Relaxed structures: amorphous SiO2/HfO2 with an oxide layer of 75% Na and 25% Be

Each slab has the added oxide between SiO2 below and HfO2 above. Learned potentials melted, quenched and relaxed it. DFT then relaxed only its middle, for up to 12 steps.

A slab (Be2Hf24Na6O101Si24), relaxed in r2SCAN:
157
Lattice="10.5 0 0 0 10.5 0 0 0 28" pbc="T T F"
O 0.847 8.879 5.107
O 0.932 1.259 5.323
O 0.265 6.257 5.434
O 2.784 7.264 5.449
Si 1.23 7.497 5.877
O 1.045 3.868 6.028
Si 0.783 10.255 5.958
O 8.918 4.305 6.096
O 5.348 8.243 6.059
O 4.71 5.647 6.187
Si 10.377 4.962 6.341
Si 4.135 7.156 6.306
Si 1.398 2.364 6.452
O 9.794 10.191 6.554
O 8.168 1.87 6.678
O 4.761 0.127 6.843
O 2.973 2.084 6.753
O 6.418 3.913 6.874
O 2.071 10.156 6.976
Si 7.937 3.423 7.051
Si 5.804 9.42 7.127
O 7.31 9.97 7.059
Si 8.584 0.428 7.301
Si 3.33 0.616 7.383
Si 5.347 4.935 7.503
O 1.03 7.616 7.507
O 0.608 2.029 7.833
O 10.328 5.417 7.903
O 3.703 7.353 7.865
O 4.253 4.157 8.412
O 5.888 6.121 8.525
O 8.192 3.64 8.624
O 5.713 8.797 8.631
Si 0.256 6.779 8.672
O 9.165 0.664 8.823
Si 4.938 7.411 8.921
O 3.46 0.611 8.99
Si 10.445 1.568 9.241
O 9.473 7.147 9.564
O 1.472 7.019 9.751
Si 3.681 3.86 9.924
O 2.503 2.741 9.963
O 1.01 0.661 10.058
O 10.023 2.829 10.202
Si 8.521 3.538 10.192
Si 2.59 1.135 10.263
O 4.191 7.414 10.332
O 2.852 5.109 10.507
Si 2.74 6.696 10.672
O 8.44 5.019 10.795
O 7.555 2.584 11.044
Si 9.181 6.457 11.042
O 4.71 3.444 11.081
O 3.09 0.593 11.643
Na 5.127 10.035 11.591
O 8.252 7.526 11.774
Na 1.509 9.438 11.763
O 10.474 6.025 11.882
Na 1.119 3.841 12.021
O 2.542 7.231 12.155
O 6.737 0.653 12.647
Si 7.181 2.194 12.592
Si 4.733 3.96 12.686
O 4.88 5.545 12.653
O 6.042 8.319 12.773
O 6.077 3.212 13.196
Si 7.537 7.861 13.199
O 0.18 8.592 13.216
Hf 1.031 6.755 13.519
O 8.488 2.429 13.55
O 3.464 3.545 13.625
Hf 4.519 7.295 13.596
O 3.481 9.004 14.047
O 8.104 9.191 14.003
Be 7.184 10.46 13.958
Na 2.908 0.793 14.105
O 0.884 4.841 14.131
Na 9.008 4.677 14.157
O 7.69 6.623 14.204
O 2.83 6.523 14.628
Hf 10.076 9.294 14.982
O 9.739 0.761 15.132
Si 8.499 1.786 15.127
O 7.145 0.843 15.231
Hf 2.561 4.523 15.321
O 5.271 7.039 15.364
O 0.629 7.449 15.4
O 1.441 9.98 15.682
Hf 2.7 8.373 15.803
O 8.629 3.052 16.075
O 1.644 3.074 16.235
O 8.979 5.818 16.322
Hf 6.971 6.413 16.256
O 4.135 4.345 16.726
Be 9.043 4.328 16.812
O 4.207 9.317 16.832
O 9.697 8.787 16.956
O 6.666 4.62 17.107
O 2.015 5.72 17.082
O 5.614 2.1 17.204
Hf 0.167 6.608 17.317
Hf 5.744 0.149 17.407
Si 5.418 3.662 17.495
Si 0.931 3.197 17.708
O 7.131 7.691 17.656
O 1.778 8.242 17.695
O 10.265 4.376 17.753
Hf 0.736 10.38 17.766
O 0.179 1.794 17.874
O 7.5 10.357 18.058
Na 8.516 1.756 18.621
Hf 3.298 5.109 18.692
Hf 8.534 8.723 18.721
Hf 3.426 8.915 18.803
O 2.259 0.022 18.853
O 1.95 3.636 18.871
O 4.908 3.874 19.032
O 4.108 6.955 19.024
O 9.912 7.128 19.061
O 4.945 10.279 19.136
O 9.911 10.175 19.201
O 3.45 1.733 20.832
O 8.697 1.731 20.828
O 3.445 5.225 20.834
O 8.694 5.225 20.835
O 3.448 8.724 20.835
O 8.697 8.722 20.833
O 0.723 1.728 21.028
O 5.974 1.726 21.024
O 0.72 5.227 21.037
O 5.972 5.225 21.031
O 0.723 8.724 21.031
O 5.973 8.725 21.028
Hf 4.857 3.475 21.316
Hf 10.107 3.476 21.321
Hf 4.858 6.974 21.318
Hf 10.108 6.976 21.324
Hf 4.861 10.476 21.317
Hf 10.111 10.476 21.315
Hf 2.195 1.727 22.416
Hf 7.445 1.727 22.412
Hf 2.194 5.225 22.42
Hf 7.443 5.224 22.419
Hf 2.194 8.724 22.419
Hf 7.443 8.724 22.416
O 1.045 3.474 22.847
O 3.486 3.475 22.79
O 6.295 3.474 22.841
O 8.736 3.475 22.792
O 3.485 6.975 22.789
O 6.295 6.976 22.844
O 8.735 6.976 22.794
O 1.048 10.477 22.842
O 3.488 10.478 22.787
O 6.297 10.478 22.841
O 8.736 10.478 22.782
O 1.045 6.978 22.851
